Relaxed structures: AlSi3 on amorphous Al2O3

The learned potential PET-MAD made the oxide and the electrode by melting and quenching. DFT then relaxed the atoms toward forces of 0.1 eV/Å.

A periodic stack of oxide and electrode (Al79O87Si62), relaxed in r2SCAN:
228
Lattice="10.5 0 0 0 10.5 0 0 0 29.0525" pbc="T T T"
Al 2.825 8.794 0.159
O 4.148 9.854 0.173
O 8.566 2.038 0.334
O 0.478 6.326 0.373
O 6.132 6.272 0.444
Al 1.328 2.708 0.505
O 8.555 7.971 0.541
Al 8.065 9.735 0.621
Al 4.352 0.963 0.676
O 3.082 2.226 0.691
O 8.694 5.449 0.71
O 10.449 3.649 1.141
Al 4.761 5.385 1.099
O 0.863 1.028 1.434
Al 7.153 7.313 1.378
O 3.144 5.88 1.538
O 6.552 8.915 1.585
O 2.118 8.409 1.654
Al 10.159 5.259 1.773
O 8.124 0.175 2.147
O 5.371 0.971 2.106
Al 8.64 1.855 2.088
O 5.44 4.639 2.497
O 7.36 2.997 2.605
Al 6.452 10.145 2.842
O 0.725 5.95 2.991
O 7.1 6.614 3.001
Al 7.301 4.749 3.106
Al 2.421 6.267 3.118
Al 0.763 0.882 3.236
Al 1.832 9.056 3.187
O 9.882 2.06 3.295
Al 5.93 2.168 3.255
O 9.059 4.956 3.362
O 0.114 9.642 3.411
O 2.394 0.127 3.716
Al 4.756 4.616 4.128
O 2.94 4.828 4.09
O 5.636 8.999 4.092
O 6.672 0.887 4.233
O 2.324 7.682 4.194
O 4.662 2.833 4.269
Al 6.22 7.334 4.327
Al 10.18 5.806 4.43
O 6.596 4.486 4.741
O 4.844 6.318 4.75
Al 10.143 2.768 4.903
O 1.017 1.702 4.995
Al 10.125 9.07 5
O 10.101 7.332 5.215
O 0.417 4.386 5.319
Al 2.098 0.47 5.626
Al 4.907 9.687 5.614
O 8.703 9.899 5.618
O 8.579 2.462 5.653
Al 2.178 4.575 5.683
O 3.906 0.627 5.807
Al 7.459 0.941 5.847
O 1.182 9.426 5.826
Al 4.551 2.252 5.928
O 7.012 7.375 5.881
Al 2.051 7.898 6.037
Al 7.328 3.651 6.086
O 3.868 8.407 6.277
O 2.56 6.168 6.393
Al 4.267 6.695 6.379
O 6.214 2.338 6.489
O 3.331 3.453 6.52
O 6.354 10.069 6.522
Al 7.636 8.885 6.591
O 7.96 4.914 7.119
Al 7.12 6.446 7.547
O 5.325 6.169 7.639
O 7.972 7.956 8.02
Si 1.743 1.078 8.165
Si 2.962 3.066 8.33
Si 10.093 2.231 8.524
Al 8.97 4.486 8.62
Si 8.168 0.728 8.692
Al 0.926 8.263 8.744
Si 0.367 5.877 9.147
Al 8.964 8.919 9.231
Al 3.172 9.59 9.326
Al 4.839 5.788 9.406
Si 5.772 0.811 9.462
Si 2.413 4.918 9.546
Si 4.903 3.061 9.682
Al 7.354 2.865 10.073
Si 7.246 5.768 10.211
Si 9.318 1.232 10.684
Si 10.334 3.552 10.665
Al 1.833 1.061 10.823
Si 4.633 7.954 10.907
Si 8.029 7.746 11.13
Si 1.35 8.97 11.145
Al 10.351 6.948 11.27
Si 2.049 3.437 11.409
Si 6.183 0.524 11.707
Si 3.918 10.288 11.672
Si 4.546 3.878 12.025
Si 6.853 4.516 12.152
Si 10.333 10.336 12.232
Si 8.73 2.965 12.33
Si 6.307 8.803 12.29
Si 3.845 6.209 12.413
Si 1.976 7.524 12.916
Si 7.584 1.231 13.471
Si 0.226 6.112 13.547
Al 8.682 7.475 13.551
Al 4.184 8.613 13.634
Si 3.138 0.626 13.808
Si 0.883 1.238 13.768
Al 0.595 3.688 13.908
Si 4.302 2.609 14.056
Si 7.043 5.755 14.174
Si 8.656 9.804 14.32
Si 4.861 6.372 14.621
Si 6.33 2.3 15.101
Si 2.551 3.406 15.39
Si 10.283 0.321 15.67
Al 1.245 6.908 15.705
Si 7.386 4.208 15.838
Si 3.446 10.02 15.897
Si 9.652 3.805 15.971
Si 3.227 5.501 16.06
Si 5.09 8.285 16.086
Si 7.179 9.307 16.14
Si 1.333 9.205 16.326
Si 9.849 5.955 16.91
Si 7.812 7.168 16.983
Si 6.34 1.052 17.075
Al 9.836 1.899 17.526
Al 2.076 2.343 17.565
Si 4.1 0.875 17.715
Al 6.784 4.393 18.259
Si 3.624 5.548 18.355
Si 4.805 7.739 18.404
Si 1.092 8.84 18.613
Al 7.265 9.389 18.748
Si 7.677 1.92 18.889
Si 1.578 4.417 18.906
Si 9.947 5.354 19.14
Si 6.838 6.789 19.145
Si 4.738 9.972 19.484
Al 1.236 0.666 19.69
Si 9.608 9.698 19.674
Al 2.011 6.944 19.904
Al 4.359 3.817 20.061
Si 8.631 3.647 20.246
Al 9.075 7.385 20.184
Al 5.798 1.604 20.545
Si 1.983 2.83 20.583
Si 2.85 9.163 20.599
Si 10.276 2.438 21.369
O 4.524 5.009 21.466
O 1.684 6.225 21.544
O 7.793 4.212 21.746
Si 10.078 0.157 21.817
O 9.375 7.163 21.952
Si 1.896 0.018 22.218
Al 6.184 4.914 22.193
O 6.075 1.414 22.335
Al 3.179 5.707 22.396
O 6.586 6.535 22.549
O 6.982 8.886 22.618
Si 2.66 2.214 22.709
Al 0.354 6.532 22.689
Al 9.136 3.759 23.028
Al 8.014 7.527 23.007
Al 4.971 2.506 23.303
O 3.87 7.062 23.307
Al 5.463 7.903 23.291
Al 6.49 10.432 23.259
O 10.253 5.064 23.56
O 4.918 9.579 23.708
O 5.593 4.238 23.819
O 2.397 5.123 23.874
O 0.983 7.516 23.987
O 7.503 0.394 24.506
O 8.436 3.191 24.45
O 8.71 7.311 24.607
Al 2.569 6.81 24.737
O 4.656 1.528 24.75
Al 0.97 4.688 24.838
O 6.101 7.284 24.847
Al 4.018 10.224 25.032
Al 5.521 5.59 25.105
Al 2.548 2.18 25.194
Al 7.998 1.795 25.304
O 2.39 0.404 25.517
O 1.029 3.084 25.547
Al 10.288 7.307 25.511
O 3.946 6.006 25.825
O 3.024 8.433 25.779
O 1.103 6.096 25.922
Al 7.522 7.288 26.043
O 0.046 9.041 26.065
O 9.38 1.163 26.29
Al 1.698 9.535 26.367
Al 5.079 1.688 26.528
O 6.692 5.573 26.469
O 4.926 10.4 26.545
O 6.798 2.09 26.582
O 3.575 2.715 26.606
O 7.655 9.043 26.594
Al 10.407 2.54 26.809
Al 9.156 9.948 26.77
Al 4.04 7.374 26.912
O 9.13 6.912 26.996
O 9.611 3.897 27.424
Al 6.123 9.502 27.446
O 5.564 7.875 27.469
O 0.852 1.774 28.079
Al 6.289 5.132 28.094
O 1.681 9.659 28.136
Al 3.608 3.236 28.301
O 2.959 7.232 28.297
O 5.131 1.961 28.429
Al 6.997 1.966 28.391
O 4.61 4.669 28.539
O 9.512 10.052 28.544
O 6.934 0.113 28.568
O 7.122 3.754 28.649
O 2.081 4.163 28.628
Al 9.448 6.748 28.684
Al 0.543 0.262 28.94
Al 8.904 3.779 28.972
Al 2.103 5.86 29.039

A periodic stack of oxide and electrode (Al79O87Si62), relaxed in r2SCAN:
228
Lattice="10.5 0 0 0 10.5 0 0 0 29.2269" pbc="T T T"
O 10.046 1.249 0.051
O 2.622 2.082 0.407
O 7.288 2.841 0.352
O 6.94 7.918 0.353
Al 2.289 8.329 0.548
O 2.326 10.168 0.458
O 4.181 8.313 0.736
Al 8.399 1.517 0.861
Al 0.527 10.358 0.865
O 5.197 3.992 1.085
Al 7.008 4.598 1.086
O 0.446 3.456 1.358
Al 1.476 5.025 1.358
O 2.265 6.75 1.382
O 0.617 8.668 1.54
Al 2.782 1.091 1.869
O 10.383 5.707 1.872
Al 7.204 7.561 2.093
O 6.467 5.999 2.2
Al 4.567 8.934 2.318
O 1.075 0.797 2.374
O 8.807 1.048 2.45
Al 4.126 3.912 2.491
Al 9.776 4.134 2.515
O 8.036 4.233 2.486
Al 10.463 7.347 2.458
O 4.06 0.037 2.649
O 2.679 4.875 2.775
O 6.233 8.805 2.861
O 3.649 2.319 3
O 8.767 7.543 2.97
Al 2.658 6.65 3.084
Al 10.225 1.342 3.4
O 3.579 8.07 3.509
Al 6.813 4.963 3.747
O 1.097 6.975 3.795
O 10.058 3.063 3.888
O 5.069 4.484 3.861
Al 4.527 1.165 4.061
O 6.272 0.688 4.307
Al 6.496 9.467 4.522
O 6.937 6.419 4.847
Al 8.559 7.14 4.809
O 10.389 0.399 4.899
O 7.362 3.733 4.932
O 9.524 5.499 4.899
O 8.012 8.943 5.09
Al 3.544 8.96 5.185
O 3.507 0.271 5.281
Al 6.882 2.05 5.392
Al 9.133 3.668 5.389
Al 4.356 4.045 5.444
Al 0.51 6.457 5.366
O 5.265 8.526 5.424
O 5.094 2.404 5.512
O 10.007 7.825 5.707
Al 9.578 9.517 5.65
O 2.853 3.237 5.905
O 8.497 1.883 6.024
O 2.503 7.928 6.034
O 4.345 5.73 6.102
Al 5.761 6.917 6.113
O 1.547 5.53 6.377
Al 10.243 1.368 6.517
O 10.472 3.18 6.489
Al 3.32 1.578 6.593
Al 1.519 3.826 6.942
Al 2.91 6.526 6.986
O 1.565 1.306 7.162
O 9.671 10.258 7.213
Si 5.603 10.366 7.968
Si 8.294 5.165 8.143
Si 6.449 6.738 8.436
Si 4.969 2.055 8.659
Al 9.341 9.401 8.734
Al 1.8 1.294 8.982
Si 6.984 3.447 9.143
Si 3.549 9.837 9.068
Si 2.797 7.605 9.183
Si 2.212 3.889 9.266
Si 6.954 8.931 9.291
Al 0.032 5.194 9.545
Al 4.336 5.392 9.45
Si 0.467 7.66 9.478
Si 10.133 0.71 10.132
Al 8.202 5.879 10.61
Si 8.451 2.335 10.754
Si 4.547 1.726 10.981
Si 6.175 4.584 11.118
Si 0.339 9.202 11.327
Si 4.218 9.962 11.295
Si 2.948 6.852 11.512
Si 6.309 8.8 11.645
Si 9.656 4.102 11.844
Al 1.64 4.778 12.019
Si 9.101 7.729 11.983
Si 2.671 2.525 12.143
Si 6.462 2.49 12.147
Si 5.247 6.552 12.12
Al 0.339 1.812 12.238
Si 2.475 8.958 12.556
Si 7.225 10.162 13.544
Si 9.415 0.601 13.836
Al 8.265 4.738 13.795
Si 5.678 5.343 14.153
Si 9.12 7.019 14.222
Si 5.829 1.492 14.278
Si 3.526 2.229 14.27
Si 1.665 5.469 14.464
Si 9.12 2.599 15.025
Si 7.363 8.357 15.005
Al 3.23 8.653 15.004
Si 3.725 4.402 15.091
Si 5.358 7.24 15.403
Si 0.624 7.456 15.41
Al 0.394 9.96 15.448
Al 6.801 3.305 15.631
Si 0.345 3.997 15.736
Si 2.3 0.997 15.887
Si 4.493 0.16 16.014
Si 8.52 1.922 17.276
Si 1.595 2.835 17.317
Si 7.62 8.75 17.274
Si 3.467 4.302 17.451
Si 9.642 4.895 17.537
Si 9.447 10.281 17.499
Si 2.928 8.617 17.597
Si 7.26 4.725 17.651
Si 5.887 6.723 17.663
Si 0.342 6.918 17.699
Si 5.316 9.233 17.723
Al 5.863 1.47 17.79
Si 2.539 6.298 18.242
Al 1.909 0.378 18.352
Al 8.35 6.849 18.715
Si 10.184 3.014 18.865
Si 4.721 3.343 19.247
Si 3.831 1.181 19.721
Al 4.354 7.59 19.665
Si 10.208 0.03 19.76
Al 7.975 1.421 19.752
Si 7.011 3.782 19.834
Si 10.417 8.16 19.789
Si 5.869 10.278 19.774
Al 7.928 8.878 20.389
Al 2.12 5.377 20.495
Al 2.101 9.21 20.647
Si 7.871 5.774 20.864
Al 10.157 4.701 20.982
Si 4.53 5.306 20.976
Si 0.662 7.122 21.791
Si 3.046 7.312 21.954
Al 3.53 0.925 22.08
O 7.953 8.905 22.184
O 2.172 10.222 22.165
O 7.7 1.251 22.403
O 4.851 2.203 22.372
O 10.188 3.752 22.581
O 4.863 4.78 22.625
O 10.12 1.144 22.892
O 2.402 2.223 22.874
Al 8.986 2.463 22.911
O 4.827 10.309 22.907
Al 8.807 10.293 22.914
Al 7.687 7.258 23.004
Al 6.024 1.146 23.074
Al 3.838 3.358 23.191
Al 0.925 0.074 23.294
O 5.885 7.423 23.331
Al 1.218 3.402 23.451
O 10.266 9.253 23.491
Al 4.678 8.722 23.713
O 2.475 4.616 23.757
O 7.415 5.422 23.823
Al 5.703 5.755 23.809
O 8.559 2.849 24.585
O 6.288 1.701 24.687
O 8.216 7.735 24.703
O 8.333 10.34 24.667
O 3.345 8.87 24.944
O 1.316 0.315 25.016
O 4.176 3.221 24.971
Al 8.346 4.567 25.004
Al 9.474 8.92 25.046
O 0.814 3.037 25.168
O 5.705 9.223 25.216
Al 3.384 4.761 25.265
O 4.916 5.662 25.404
Al 7.897 1.367 25.537
O 9.771 5.24 25.772
Al 1.905 9.325 25.774
Al 7.044 8.382 25.903
O 0.407 8.42 26.004
Al 0.622 1.538 26.091
Al 5.276 2.266 26.071
Al 0.651 4.37 26.326
Al 4.354 9.749 26.305
O 7.47 4.6 26.53
O 2.232 5.197 26.499
O 4.193 1.004 26.629
O 9.479 1.063 26.557
O 6.805 1.395 26.977
Al 5.839 5.332 27.003
O 6.624 7.056 27.069
O 8.317 8.979 27.058
O 2.751 9.72 27.239
O 5.232 3.615 27.432
O 1.582 1.808 27.502
Al 8.924 4.966 27.614
Al 0.27 7.927 27.699
O 5.423 9.297 27.74
O 10.331 3.848 27.829
Al 9.148 0.001 27.965
O 9.557 6.706 27.976
Al 2.774 5.862 28.106
O 4.519 6.256 28.103
Al 6.226 0.3 28.234
Al 3.019 0.853 28.214
O 1.858 7.399 28.239
Al 7.937 7.31 28.268
O 10.432 9.434 28.514
Al 5.308 7.793 28.684
O 7.683 5.452 28.899
Al 1.028 2.824 28.991
Al 5.536 2.827 29.02
O 2.101 4.568 29.024
O 7.753 0.161 29.1
O 4.959 1.175 29.079

A periodic stack of oxide and electrode (Al79O87Si62), relaxed in r2SCAN:
228
Lattice="10.5 0 0 0 10.5 0 0 0 29.5358" pbc="T T T"
O 3.225 1.579 0.008
O 8.509 8.557 0.084
O 0.181 0.068 0.198
O 6.129 0.212 0.418
O 5.891 7.579 0.36
O 8.273 1.86 0.464
Al 6.698 6.082 0.705
Al 6.785 9.035 0.694
Al 9.594 7.338 0.868
Al 9.755 1.17 1.067
Al 3.744 6.239 1.215
Al 2.298 1.499 1.546
O 5.285 5.242 1.457
Al 2.063 8.758 1.515
O 8.175 6.53 1.658
Al 7.145 0.998 1.833
O 0.606 7.678 1.795
O 0.589 1.9 2.04
O 2.401 5.418 2.061
O 3.501 7.799 2.15
O 6.188 2.394 2.203
O 3.182 2.724 2.29
O 2.372 10.359 2.269
O 6.944 9.636 2.395
O 8.854 0.819 2.598
Al 5.683 3.945 2.749
Al 1.157 6.292 3.024
Al 2.743 4.068 3.19
O 10.066 5.507 3.286
Al 8.367 6.002 3.325
Al 10.22 1.352 3.56
O 7.178 4.652 3.569
O 4.347 4.486 3.833
Al 2.354 0.173 4.025
Al 3.797 7.885 4.013
Al 6.973 8.91 3.999
O 8.269 7.631 4.08
O 1.881 7.482 4.152
O 1.603 4.745 4.345
O 5.583 7.851 4.31
O 0.577 10.481 4.36
O 9.883 2.687 4.576
O 3.567 9.579 4.653
O 2.554 1.7 4.758
Al 10.417 4.386 4.767
O 5.376 2.356 5.3
O 7.111 10.225 5.281
Al 7.311 4.359 5.367
O 8.818 5.414 5.446
Al 4.278 5.036 5.492
O 3.781 6.759 5.59
Al 8.769 7.221 5.755
Al 6.671 1.403 5.899
Al 3.751 2.197 5.884
O 5.963 5.35 5.875
Al 1.608 7.486 5.896
O 10.287 8.096 5.947
O 7.834 2.775 6.032
Al 0.31 9.816 6.003
Al 5.568 7.2 6.193
O 3.301 3.876 6.401
Al 9.587 2.449 6.491
O 0.262 3.8 6.5
O 7.296 7.792 6.485
O 1.933 9.152 6.536
Al 3.622 9.754 6.472
O 9.924 0.661 6.734
O 5.065 8.858 6.864
O 1.494 6.187 7.037
Al 6.786 9.47 7.05
O 3.786 0.899 7.12
Al 1.756 4.414 7.138
O 6.381 0.68 7.495
Al 9.67 0.458 8.617
Al 4.965 1 8.611
Si 5.645 6.187 8.693
Al 1.073 6.493 8.812
Si 8.775 2.828 9.019
Si 8.152 8.867 9.126
Si 9.168 6.721 9.17
Si 7.616 4.912 9.327
Si 2.149 4.191 9.491
Si 1.463 10.494 9.458
Al 5.478 3.434 9.563
Si 6.013 8.174 10.003
Si 3.913 5.548 10.105
Si 2.778 7.622 10.235
Si 4.099 9.642 10.152
Si 1.685 2.066 10.403
Al 7.293 1.411 10.602
Si 10.064 2.854 10.979
Si 8.74 9.997 11.115
Si 0.802 4.748 11.36
Si 9.852 6.539 11.403
Si 7.1 4.32 11.637
Si 0.569 10.002 11.581
Si 4.758 4.291 11.905
Si 1.238 7.802 11.997
Al 3.284 2.303 12.262
Al 6.798 8.731 12.255
Si 3.973 10.329 12.561
Al 5.394 6.469 12.818
Al 9.224 8.319 13.033
Si 7.119 2.397 13.083
Si 9.465 2.318 13.197
Si 8.58 5.527 13.17
Si 6.113 0.302 13.365
Si 0.479 0.592 13.638
Si 1.753 4.689 13.55
Si 3.971 8.22 13.736
Si 2.003 6.968 14.043
Si 7.282 7.161 14.211
Si 2.643 0.919 14.378
Si 10.11 4.206 14.397
Si 3.188 3.181 14.783
Si 5.566 3.224 14.847
Si 9.989 9.505 15.013
Al 5.67 5.57 15.617
Si 6.531 0.106 15.659
Si 0.764 7.755 15.824
Si 4.743 9.081 15.799
Si 0.061 3.041 16.489
Al 3.244 5.269 16.541
Si 8.879 0.175 16.696
Al 6.918 7.835 16.658
Si 2.924 10.401 16.742
Si 9.866 6.272 16.948
Si 5.843 2.02 17.027
Si 7.69 5.334 16.995
Si 0.772 0.894 17.295
Al 2.888 2.649 17.333
Al 8.239 2.695 17.375
Si 4.465 7.249 17.445
Si 2.276 8.287 17.537
Si 1.103 4.83 17.697
Si 5.067 4.123 17.833
Si 8.15 9.155 18.348
Si 4.34 0.76 18.438
Al 0.663 2.673 19.004
Si 9.632 7.432 18.979
Al 7.901 5.646 19.33
Si 0.918 0.045 19.543
Si 1.194 8.206 19.642
Si 8.881 3.319 19.715
Si 4.839 7.446 19.82
Si 1.664 4.725 20.099
Si 4.983 9.744 20.122
Al 3.223 2.552 20.25
Si 5.325 3.754 20.155
Si 7.291 10.251 20.281
Al 9.489 1.1 20.628
Si 7.058 2.142 20.617
Al 2.776 6.724 20.826
Al 9.962 5.514 20.869
Si 6.159 5.82 20.921
Al 2.896 0.161 21.037
O 9.443 0.93 22.454
O 9.339 6.055 22.501
Al 8.35 9.886 22.529
O 6.544 6.061 22.62
O 10.053 9.093 22.55
O 2.29 9.89 22.626
O 2.876 6.71 22.688
Al 7.909 2.129 22.883
Al 0.559 0.026 23.096
O 1.178 1.84 23.122
O 5 8.809 23.139
O 4.723 1.443 23.242
Al 2.958 1.896 23.237
Al 3.168 8.449 23.23
O 9.151 3.435 23.298
Al 8.004 4.9 23.266
Al 9.517 7.642 23.327
O 6.773 3.567 23.419
O 3.535 3.668 23.442
O 7.859 8.341 23.437
O 7.261 0.493 23.526
Al 6.278 7.595 23.476
Al 5.581 10.488 23.702
Al 0.253 3.111 23.913
Al 5.193 3.063 23.885
Al 2.716 5.229 23.858
O 0.948 4.778 24.165
O 0.001 7.424 24.813
O 0.536 10.18 24.837
O 8.391 5.622 24.889
O 2.809 8.248 24.918
O 2.828 1.396 25.072
Al 10.243 5.729 25.176
O 5.896 7.198 25.167
O 3.559 5.619 25.3
O 5.15 10.274 25.367
O 5.465 2.535 25.549
O 0.221 2.503 25.564
Al 4.071 7.197 25.678
Al 1.303 0.924 25.884
Al 1.083 8.619 25.866
Al 4.278 1.26 26.084
Al 7.093 6.179 26.061
O 6.174 4.979 26.825
O 10.44 5.15 26.814
Al 5.501 9.496 26.915
O 1.941 9.946 26.861
Al 5.353 3.522 27.017
O 1.711 7.219 27.127
O 3.746 2.826 27.225
Al 0.141 3.256 27.187
O 4.398 8.088 27.197
O 8.239 6.774 27.301
O 10.188 9.009 27.349
O 7.109 9.286 27.387
O 4.674 0.389 27.634
O 1.069 1.651 27.641
Al 8.568 8.508 27.796
O 9.039 3.486 27.92
Al 8.999 5.346 28.13
Al 1.3 5.822 28.218
Al 2.964 7.898 28.191
Al 2.45 2.578 28.303
O 1.456 4.024 28.35
Al 0.911 9.969 28.31
O 6.032 2.674 28.49
Al 7.665 3.134 28.995
Al 5.022 1.271 29.089
O 10.236 6.197 29.16
O 2.939 6.382 29.153
O 7.605 4.9 29.29
O 2.206 9.015 29.308

A periodic stack of oxide and electrode (Al79O87Si62), relaxed in r2SCAN:
228
Lattice="10.5 0 0 0 10.5 0 0 0 28.4575" pbc="T T T"
O 6.379 6.403 0.03
O 8.069 3.106 0.192
O 9.157 5.513 0.498
Al 7.955 6.869 0.659
O 8.292 0.481 0.795
Al 5.31 5.256 0.802
O 3.532 5.331 0.936
O 4.893 0.098 1.025
Al 2.628 7.263 1.12
O 4.127 8.278 1.085
Al 3.199 9.868 1.136
O 1.087 5.877 1.157
O 5.442 2.377 1.253
O 7.467 8.539 1.379
Al 0.98 1.806 1.492
O 2.01 3.29 1.502
O 1.781 8.841 1.523
Al 7.009 3.072 1.597
O 2.408 0.826 1.937
Al 5.698 8.583 1.852
O 6.343 4.617 2.141
Al 9.988 5.845 2.136
Al 2.251 4.984 2.335
O 10.01 2.096 2.432
Al 5.624 0.938 2.522
O 8.154 6.422 2.491
Al 8.78 0.739 2.62
O 9.671 9.706 2.582
O 5.554 7.102 2.815
O 10.261 7.426 2.834
O 7.247 1.808 2.866
O 2.736 6.684 2.864
Al 8.601 8.243 2.92
Al 0.708 8.891 2.879
Al 2.949 2.31 3.018
O 6.003 9.794 3.113
O 3.298 4.029 3.386
O 0.36 4.742 3.381
Al 6.626 5.838 3.508
O 4.388 1.524 3.642
Al 10.437 3.005 3.987
Al 4.097 6.995 3.954
O 1.51 2.103 4.063
O 8.668 0.479 4.437
O 7.702 8.229 4.457
O 1.357 9.106 4.504
O 5.047 5.618 4.635
O 4.221 8.626 4.675
O 8.955 2.918 4.919
Al 6.12 9.255 4.891
Al 3.699 4.577 5.025
O 7.586 5.608 5.01
Al 7.519 1.721 5.065
Al 0.823 5.365 5.148
O 6.232 2.965 5.349
O 2.487 5.813 5.312
O 6.087 0.507 5.379
Al 4.802 1.764 5.397
O 10.231 6.686 5.468
Al 2.861 9.413 5.46
O 3.498 2.995 5.73
Al 1.868 2.136 5.85
O 0.649 3.737 5.803
Al 8.412 7.107 5.751
Al 9.505 0.248 5.98
Al 0.554 8.198 5.979
O 3.061 0.595 6.063
Al 6.911 4.408 6.169
O 9.614 9.073 6.23
O 0.312 1.382 6.403
Al 9.667 2.904 6.692
O 2.136 8.453 6.746
O 8.305 1.305 6.865
O 8.338 3.987 7.157
Si 6.076 8.287 7.287
Al 3.198 0.742 8.062
Si 5.443 4.587 8.109
Al 2.206 7.194 8.055
Si 7.935 7.147 8.189
Si 4.612 6.759 8.328
Al 7.676 0.598 8.458
Si 3.649 3.131 8.507
Si 5.355 10.102 8.528
Si 10.211 7.637 8.731
Al 8.113 4.673 8.802
Si 2.148 4.87 9.011
Si 0.102 3.871 9.22
Si 9.714 9.808 9.459
Si 1.252 0.554 9.797
Si 6.575 1.74 10.419
Si 10.022 5.866 10.367
Al 6.11 4.404 10.556
Si 1.836 7.043 10.56
Si 4.274 2.462 10.666
Si 4.266 7.174 10.665
Al 7.701 6.737 10.838
Si 4.845 9.486 10.768
Si 0.086 2.276 10.963
Si 8.318 3.168 11.117
Si 8.408 9.152 11.306
Si 3.057 0.412 11.432
Al 2.826 4.572 11.567
Si 6.583 10.468 11.911
Si 1.623 8.934 12.051
Al 5.244 5.857 12.63
Al 0.377 6.528 12.703
Si 1.269 3.088 12.838
Al 10.242 10.347 12.911
Si 9.047 8.09 13.302
Si 8.112 3.42 13.452
Si 2.58 1.242 13.631
Si 10.172 4.537 13.908
Si 2.681 5.949 13.85
Si 6.902 7.283 13.868
Si 2.941 8.265 13.922
Si 5.801 3.872 14.076
Si 6.071 0.184 14.172
Si 9.281 1.58 14.415
Si 5.119 8.669 14.626
Si 4.604 1.919 14.684
Si 1.722 9.965 15.056
Si 7.955 0.029 15.512
Al 9.973 9.016 15.513
Si 7.486 6.304 15.853
Si 9.628 5.452 15.998
Si 2.269 5.413 16.108
Si 5.817 4.79 16.243
Si 10.433 1.881 16.448
Si 0.628 7.054 16.761
Si 1.907 3.127 16.88
Si 4.613 8.415 16.878
Si 3.86 1.777 17
Si 2.92 10.094 17.116
Si 9.135 3.624 17.264
Si 4.156 6.152 17.311
Si 7.14 0.933 17.481
Si 6.906 3.258 17.589
Si 7.524 7.306 17.945
Si 9.326 0.554 18.235
Al 6.2 9.421 18.429
Al 9.515 8.631 18.686
Al 1.463 7.111 19.105
Si 1.596 3.306 19.219
Si 1.955 9.573 19.237
Al 4.199 2.626 19.427
Si 9.752 3.658 19.464
Al 9.423 6.191 19.711
Si 6.375 3.738 19.812
Si 6.604 6.159 19.813
Si 4.094 6.387 19.782
Al 0.588 1.028 19.867
Al 3.822 0.215 20.336
Al 7.741 1.692 20.279
Si 2.318 5.087 20.564
Al 7.787 8.25 20.817
Si 6.158 10.091 20.812
O 9.426 5.94 21.509
O 0.242 0.572 21.629
Al 4.729 8.152 21.591
Al 9.165 4.231 21.798
O 3.01 0.411 22.016
O 8.177 1.867 22.136
Al 1.459 9.823 22.099
Al 3.929 1.916 22.446
O 10.489 3.231 22.548
O 0.767 8.232 22.465
O 8.423 8.187 22.542
Al 9.834 1.6 22.687
Al 9.904 7.117 22.713
O 3.262 8.512 22.748
O 5.357 3.013 22.799
Al 1.439 4.197 22.979
Al 7.055 2.843 23.137
O 2.95 3.272 23.122
O 5.627 7.794 23.135
O 8.052 4.284 23.223
O 0.942 5.926 23.153
Al 2.181 7.176 23.363
Al 4.357 4.266 23.745
Al 7.169 8.474 23.731
O 3.628 5.98 23.774
Al 3.417 9.957 23.843
O 1.658 10.236 23.891
O 4.359 0.927 24.038
O 9.657 0.916 24.344
O 5.939 5.145 24.289
O 9.305 6.363 24.283
Al 5.132 6.739 24.478
O 7.083 9.955 24.521
Al 7.74 5.539 24.572
O 6.999 2.095 24.777
O 0.987 4.228 24.785
Al 0.363 5.906 24.985
Al 0.653 0.357 25.116
O 1.545 7.32 25.111
O 7.054 7.265 25.072
Al 8.044 0.682 25.158
Al 5.267 1.856 25.201
O 4.589 3.465 25.409
O 3.693 9.073 25.475
O 1.46 1.713 25.925
Al 0.856 3.338 26.238
Al 5.584 4.714 26.281
O 7.478 4.876 26.324
O 5.065 6.475 26.279
Al 2.106 8.43 26.381
O 0.975 9.813 26.484
O 5.243 0.966 26.742
O 10.252 5.611 26.677
O 8.426 0.402 26.849
Al 4.649 9.77 26.808
O 9.738 3.012 26.895
Al 6.623 7.361 26.868
Al 1.826 0.77 27.404
O 1.848 4.316 27.378
O 6.113 9.033 27.375
Al 8.839 4.459 27.483
O 8.284 7.875 27.617
Al 1.042 5.846 27.83
O 2.099 7.276 27.756
O 3.096 9.988 27.76
O 4.987 4.097 27.882
Al 9.079 1.646 28.032
O 3.136 2.032 28.002
Al 7.824 9.589 28.116
O 0.401 1.232 28.425
Al 4.775 1.532 28.362
Al 3.153 3.777 28.396
